Relaxed surfaces of Li3Sb (Fm-3m)

Miller indices refer to the conventional cell with roughly a = 6.5 Å. A slab's termination, or an adsorbate's site, needn't be the most stable one. Unless it was free, the lattice is the bulk crystal's, which may come from another functional.

A (111) slab (24 Li and 8 Sb atoms), relaxed in r2SCAN+rVV10 with the first 14 atoms held:
32
Lattice="4.6127 0 0 0 7.9895 0 0 0 29.3451" pbc="T T F"
Li 2.306 1.332 11.848
Li 0 5.326 11.848
Sb 0 0 12.789
Sb 2.306 3.995 12.789
Li 0 2.663 13.731
Li 2.306 6.658 13.731
Li 2.306 1.332 14.673
Li 0 5.326 14.673
Li 0 0 15.614
Li 2.306 3.995 15.614
Sb 0 2.663 16.556
Sb 2.306 6.658 16.556
Li 2.306 1.332 17.497
Li 0 5.326 17.497
Li 0 7.948 7.651
Li 0 2.806 8.088
Li 2.306 6.441 8.207
Sb 2.306 1.224 8.84
Sb 0 5.37 9.066
Li 2.306 3.936 9.727
Li 0 0.005 10.108
Li 2.306 6.553 10.889
Li 0 2.763 10.95
Li 2.306 3.895 18.395
Li 0 0.105 18.456
Li 2.306 6.653 19.238
Li 0 2.722 19.618
Sb 2.306 1.288 20.279
Sb 0 5.434 20.505
Li 0 0.217 21.138
Li 2.306 3.852 21.257
Li 2.306 6.7 21.694

A (111) slab (12 Li and 4 Sb atoms), relaxed in r2SCAN+rVV10 with the first 6 atoms held:
16
Lattice="4.6127 0 0 -2.3064 3.9947 0 0 0 28.4036" pbc="T T F"
Sb 2.306 1.332 11.848
Li 0 0 12.789
Li 0 2.663 13.731
Li 2.306 1.332 14.673
Sb 0 0 15.614
Li 0 2.663 16.556
Li 0 0 7.034
Sb 0 2.663 8.113
Li 2.306 1.332 8.761
Li 0 0 9.742
Li 0 2.663 10.883
Li 2.306 1.332 17.213
Li 0 0 18.403
Sb 0 2.663 19.669
Li 2.306 1.332 20.033
Li 0 0 21.043

A (331) slab (42 Li and 14 Sb atoms), relaxed in r2SCAN+rVV10:
56
Lattice="9.2255 0 0 2.3064 10.0532 0 0 0 24.756" pbc="T T F"
Li 4.784 8.304 7.395
Li 9.067 8.303 7.385
Li 2.314 9.793 7.692
Sb 6.927 6.697 7.876
Sb 2.312 6.99 7.962
Li 4.556 5.506 8.121
Li 9.293 5.504 8.128
Li 6.926 3.922 8.851
Li 4.629 1.909 9.008
Li 2.304 3.798 9.008
Sb 6.977 0.531 9.323
Sb 2.256 0.569 9.35
Li 9.216 2.023 9.306
Li 6.92 9.034 9.432
Li 4.699 7.482 9.997
Li 9.143 7.477 9.985
Li 2.313 8.938 10.019
Li 6.912 5.908 10.471
Li 2.32 5.971 10.551
Sb 4.612 4.195 10.742
Sb 9.234 4.251 10.842
Li 6.908 2.584 11.243
Li 2.315 2.615 11.379
Li 4.63 0.891 11.566
Li 9.207 1.029 11.817
Li 9.257 9.466 12.034
Li 4.582 9.501 12.061
Sb 6.908 7.978 12.22
Sb 2.317 7.896 12.536
Li 4.644 6.372 12.695
Li 9.194 6.408 12.722
Li 6.938 4.791 12.939
Li 2.289 4.929 13.19
Li 4.604 3.206 13.377
Li 9.237 3.236 13.513
Sb 6.911 1.57 13.914
Sb 2.307 1.625 14.014
Li 6.906 9.903 14.205
Li 2.313 9.965 14.285
Li 6.912 6.936 14.737
Li 4.527 8.391 14.759
Li 9.308 8.397 14.771
Li 2.306 6.84 15.324
Li 6.929 3.797 15.45
Sb 4.663 5.251 15.406
Sb 9.167 5.289 15.433
Li 4.615 2.022 15.748
Li 2.29 3.911 15.748
Li 9.219 1.898 15.905
Li 2.363 0.315 16.635
Li 6.852 0.316 16.628
Sb 6.914 8.883 16.794
Sb 2.299 9.176 16.88
Li 6.912 6.081 17.064
Li 4.442 7.569 17.361
Li 9.384 7.571 17.371

A (110) slab (21 Li and 7 Sb atoms), relaxed in r2SCAN+rVV10:
28
Lattice="4.6127 0 0 0 6.5234 0 0 0 28.1182" pbc="T T F"
Li 2.306 1.845 7.037
Li 2.306 4.679 7.037
Sb 0 3.262 7.198
Li 0 0 7.476
Sb 2.306 0 9.329
Li 2.306 3.262 9.34
Li 0 1.701 9.508
Li 0 4.823 9.508
Li 2.306 1.651 11.717
Li 2.306 4.872 11.717
Li 0 0 11.787
Sb 0 3.262 11.797
Sb 2.306 0 14.059
Li 0 1.639 14.059
Li 2.306 3.262 14.059
Li 0 4.884 14.059
Li 0 0 16.331
Sb 0 3.262 16.322
Li 2.306 1.651 16.401
Li 2.306 4.872 16.401
Li 0 1.701 18.61
Li 0 4.823 18.61
Sb 2.306 0 18.789
Li 2.306 3.262 18.778
Li 0 0 20.642
Sb 0 3.262 20.92
Li 2.306 1.845 21.081
Li 2.306 4.679 21.081
